Relaxed crystal structures

B2O3 (P41212), relaxed in HSE06:
{"group": "P4_12_12", "cell": {"a": 4.366, "c": 14.866}, "sites": [["B", "8b", 0.2764, 0.2382, 0.0836], ["O", "8b", 0.2476, 0.9281, 0.0941], ["O", "4a", 0.3432, 0.3432, 0]]}

B2O3 (I-42d), relaxed in HSE06:
{"group": "I-42d", "cell": {"a": 10.084, "c": 8.436}, "sites": [["B", "16e", 0.9158, 0.1479, 0.0435], ["O", "16e", 0.0399, 0.1619, -0.0186], ["O", "8d", 0.86, 0.25, 0.125]]}

B2O3 (P-4n2), relaxed in HSE06:
{"group": "P-4n2", "cell": {"a": 7.278, "c": 4.939}, "sites": [["B", "8i", 0.2066, 0.103, 0.0867], ["O", "8i", 0.0659, 0.2197, 0.0345], ["O", "4f", 0.3485, 0.1515, 0.25]]}

B2O3 (P41212), relaxed in HSE06:
{"group": "P4_12_12", "cell": {"a": 8.021, "c": 3.985}, "sites": [["B", "8b", 0.0827, 0.3023, 1.0218], ["O", "8b", 0.1767, 0.4238, 1.1619], ["O", "4a", 0.1451, 0.1451, 0]]}
